Relaxed structures: P-43m Cu3TaSe4(110) on P63/mmc MoSe2(0001)

2 cells of Cu3TaSe4(110) on 10 of MoSe2(0001), with [001] along [1-100]; the film is strained by +4.1% and +2.0% in the plane and −2.1% along its normal. The learned potential PET-MAD placed the film on the substrate, for up to three pairs of terminations. DFT then relaxed up to 6 Å on each side of the interface, with the rest of the substrate held and the rest of the film rigid, and the same atoms of each slab alone.

The interface (30 Cu, 40 Mo, 120 Se and 10 Ta atoms), relaxed in r2SCAN+rVV10:
200
Lattice="0 5.733 0 -16.5498 0 0 0 0 60.48" pbc="T T F"
Se -14.89 0.955 7.722
Se -11.58 0.955 7.722
Se -8.27 0.955 7.722
Se -4.96 0.955 7.722
Se -1.65 0.955 7.722
Se -16.545 3.822 7.722
Se -13.235 3.822 7.722
Se -9.925 3.822 7.722
Se -6.615 3.822 7.722
Se -3.305 3.822 7.722
Mo -16.547 1.91 9.377
Mo -13.237 1.91 9.377
Mo -9.927 1.91 9.377
Mo -6.617 1.91 9.377
Mo -3.307 1.91 9.377
Mo -14.892 4.777 9.377
Mo -11.582 4.777 9.377
Mo -8.272 4.777 9.377
Mo -4.962 4.777 9.377
Mo -1.652 4.777 9.377
Se -14.892 0.954 11.025
Se -11.582 0.954 11.025
Se -8.273 0.954 11.025
Se -4.963 0.954 11.025
Se -1.653 0.954 11.025
Se -16.547 3.821 11.025
Se -13.237 3.821 11.025
Se -9.928 3.821 11.025
Se -6.617 3.821 11.025
Se -3.308 3.821 11.025
Se -13.24 1.911 14.31
Se -9.93 1.911 14.31
Se -6.62 1.911 14.31
Se -3.31 1.911 14.31
Se 0 1.911 14.31
Se -14.895 4.777 14.31
Se -11.585 4.777 14.31
Se -8.275 4.777 14.31
Se -4.965 4.777 14.31
Se -1.655 4.777 14.31
Mo -14.895 0.956 15.97
Mo -11.585 0.956 15.97
Mo -8.275 0.956 15.97
Mo -4.965 0.956 15.97
Mo -1.655 0.956 15.97
Mo -13.24 3.822 15.97
Mo -9.93 3.822 15.97
Mo -6.62 3.822 15.97
Mo -3.31 3.822 15.97
Mo 0 3.822 15.97
Se -13.24 1.911 17.629
Se -9.93 1.911 17.629
Se -6.62 1.911 17.629
Se -3.31 1.911 17.629
Se 0 1.911 17.629
Se -14.895 4.777 17.629
Se -11.585 4.777 17.629
Se -8.275 4.777 17.629
Se -4.965 4.777 17.629
Se -1.655 4.777 17.629
Se -14.895 0.956 20.873
Se -11.585 0.956 20.873
Se -8.275 0.956 20.873
Se -4.965 0.956 20.873
Se -1.655 0.956 20.873
Se -13.24 3.822 20.873
Se -9.93 3.822 20.873
Se -6.62 3.822 20.873
Se -3.31 3.822 20.873
Se 0 3.822 20.873
Mo -13.24 1.911 22.533
Mo -9.93 1.911 22.533
Mo -6.62 1.911 22.533
Mo -3.31 1.911 22.533
Mo 0 1.911 22.533
Mo -14.895 4.777 22.533
Mo -11.585 4.777 22.533
Mo -8.275 4.777 22.533
Mo -4.965 4.777 22.533
Mo -1.655 4.777 22.533
Se -14.895 0.956 24.192
Se -11.585 0.956 24.192
Se -8.275 0.956 24.192
Se -4.965 0.956 24.192
Se -1.655 0.956 24.192
Se -13.24 3.822 24.192
Se -9.93 3.822 24.192
Se -6.62 3.822 24.192
Se -3.31 3.822 24.192
Se 0 3.822 24.192
Se -13.259 1.931 27.392
Se -9.911 1.93 27.439
Se -0.015 1.929 27.405
Se -14.913 4.791 27.401
Se -11.586 4.79 27.408
Se -6.64 1.937 27.497
Se -3.348 1.928 27.452
Se -8.274 4.787 27.505
Se -5.008 4.775 27.495
Se -1.687 4.782 27.452
Mo -11.607 0.987 29.046
Mo -14.91 0.967 29.059
Mo -8.29 0.969 29.143
Mo -4.986 0.961 29.13
Mo -1.653 0.985 29.074
Mo -16.542 3.828 29.075
Mo -13.261 3.84 29.055
Mo -9.964 3.834 29.109
Mo -3.335 3.828 29.133
Mo -6.645 3.825 29.185
Se -16.542 1.925 30.738
Se -13.263 1.93 30.718
Se -9.972 1.911 30.74
Se -3.298 1.891 30.742
Se -14.895 4.796 30.729
Se -11.641 4.833 30.696
Se -1.622 4.812 30.737
Se -6.633 1.903 30.823
Se -4.972 4.794 30.804
Se -8.364 4.791 30.854
Cu -1.696 4.918 33.084
Cu -9.354 4.801 33.155
Se -11.185 3.283 33.404
Se -3.441 3.379 33.524
Se -1.048 0.492 35.001
Se -9.141 0.474 35.107
Se -13.125 0.535 35.222
Ta -11.195 4.832 35.255
Se -5.013 0.608 35.404
Cu -11.137 1.937 35.397
Cu -3.015 1.986 35.442
Ta -3.103 4.889 35.361
Se -15.361 3.497 37.141
Cu -0.866 4.875 37.121
Se -7.092 3.463 37.16
Cu -9.132 4.844 37.167
Cu -13.274 4.863 37.189
Se -11.187 3.481 37.294
Cu -5.04 4.809 37.277
Se -2.92 3.494 37.36
Se -13.39 0.587 39.135
Se -9.107 0.592 39.135
Se -5.115 0.587 39.135
Se -0.832 0.592 39.135
Cu -15.388 2.037 39.138
Cu -7.113 2.037 39.138
Ta -15.384 4.911 39.133
Ta -7.11 4.911 39.133
Se -11.24 3.485 41.041
Se -2.965 3.485 41.041
Se -15.38 3.486 41.12
Se -7.106 3.486 41.12
Cu -13.312 4.852 41.081
Cu -9.17 4.854 41.08
Cu -5.037 4.852 41.081
Cu -0.895 4.854 41.08
Se -13.245 0.592 43.027
Se -9.252 0.587 43.027
Se -4.97 0.592 43.027
Se -0.977 0.587 43.027
Cu -11.251 2.037 43.029
Cu -2.976 2.037 43.029
Ta -11.247 4.911 43.025
Ta -2.972 4.911 43.025
Se -15.378 3.485 44.934
Se -7.103 3.485 44.934
Se -11.243 3.486 45.012
Se -2.968 3.486 45.012
Cu -13.307 4.854 44.972
Cu -9.175 4.852 44.973
Cu -5.032 4.854 44.972
Cu -0.9 4.852 44.973
Se -13.39 0.587 46.919
Se -9.107 0.592 46.919
Se -5.115 0.587 46.919
Se -0.832 0.592 46.919
Cu -15.388 2.037 46.922
Cu -7.113 2.037 46.922
Ta -15.384 4.911 46.917
Ta -7.11 4.911 46.917
Se -11.28 3.503 48.819
Se -3.006 3.503 48.819
Cu -9.197 4.803 48.825
Cu -0.922 4.803 48.825
Se -15.386 3.486 48.903
Se -7.111 3.486 48.903
Cu -13.344 4.898 48.883
Cu -5.069 4.898 48.883
Se -9.202 0.588 50.733
Se -0.927 0.588 50.733
Se -13.193 0.59 50.848
Se -4.918 0.59 50.848
Cu -11.219 2.024 50.761
Cu -2.944 2.024 50.761
Ta -11.26 4.896 50.829
Ta -2.985 4.896 50.829
Cu -9.172 4.646 52.342
Cu -0.897 4.646 52.342
Se -11.059 3.393 52.774
Se -2.784 3.393 52.774

The strained slab of P-43m Cu3TaSe4(110) alone (30 Cu, 40 Se and 10 Ta atoms), relaxed in r2SCAN+rVV10:
80
Lattice="0 5.733 0 -16.5498 0 0 0 0 33.6" pbc="T T F"
Se -11.103 3.434 7.053
Se -2.828 3.434 7.053
Cu -9.226 4.726 7.432
Cu -0.951 4.726 7.432
Se -13.195 0.599 8.959
Se -4.92 0.599 8.959
Ta -11.255 4.912 9.018
Ta -2.98 4.912 9.018
Se -9.201 0.619 9.087
Se -0.926 0.619 9.087
Cu -11.224 2.044 9.057
Cu -2.949 2.044 9.057
Se -15.389 3.513 10.925
Se -7.114 3.513 10.925
Cu -13.329 4.925 10.934
Cu -5.055 4.925 10.934
Se -11.282 3.51 11.023
Se -3.007 3.51 11.023
Cu -9.21 4.843 10.991
Cu -0.935 4.843 10.991
Se -13.394 0.613 12.909
Se -9.112 0.618 12.909
Se -5.119 0.613 12.909
Se -0.837 0.618 12.909
Cu -15.393 2.063 12.911
Cu -7.118 2.063 12.911
Ta -15.389 4.937 12.906
Ta -7.114 4.937 12.906
Se -11.245 3.511 14.815
Se -2.97 3.511 14.815
Se -15.385 3.512 14.893
Se -7.11 3.512 14.893
Cu -13.317 4.878 14.854
Cu -9.174 4.88 14.854
Cu -5.042 4.878 14.854
Cu -0.899 4.88 14.854
Se -13.249 0.618 16.801
Se -9.257 0.613 16.801
Se -4.974 0.618 16.801
Se -0.982 0.613 16.801
Cu -11.255 2.063 16.803
Cu -2.98 2.063 16.803
Ta -11.252 4.937 16.798
Ta -2.977 4.937 16.798
Se -15.382 3.511 18.707
Se -7.107 3.511 18.707
Cu -13.312 4.88 18.746
Cu -9.179 4.878 18.747
Cu -5.037 4.88 18.746
Cu -0.904 4.878 18.747
Se -11.247 3.512 18.785
Se -2.972 3.512 18.785
Se -13.394 0.613 20.693
Se -9.112 0.618 20.693
Se -5.119 0.613 20.693
Se -0.837 0.618 20.693
Cu -15.393 2.063 20.695
Cu -7.118 2.063 20.695
Ta -15.389 4.937 20.69
Ta -7.114 4.937 20.69
Se -11.285 3.529 22.593
Se -3.01 3.529 22.593
Cu -9.201 4.829 22.598
Cu -0.926 4.829 22.598
Se -15.39 3.511 22.677
Se -7.115 3.511 22.677
Cu -13.348 4.924 22.657
Cu -5.074 4.924 22.657
Se -9.206 0.614 24.506
Se -0.931 0.614 24.506
Cu -11.224 2.05 24.534
Cu -2.949 2.05 24.534
Se -13.198 0.616 24.622
Se -4.923 0.616 24.622
Ta -11.264 4.922 24.602
Ta -2.989 4.922 24.602
Cu -9.177 4.672 26.116
Cu -0.902 4.672 26.116
Se -11.063 3.419 26.548
Se -2.788 3.419 26.548
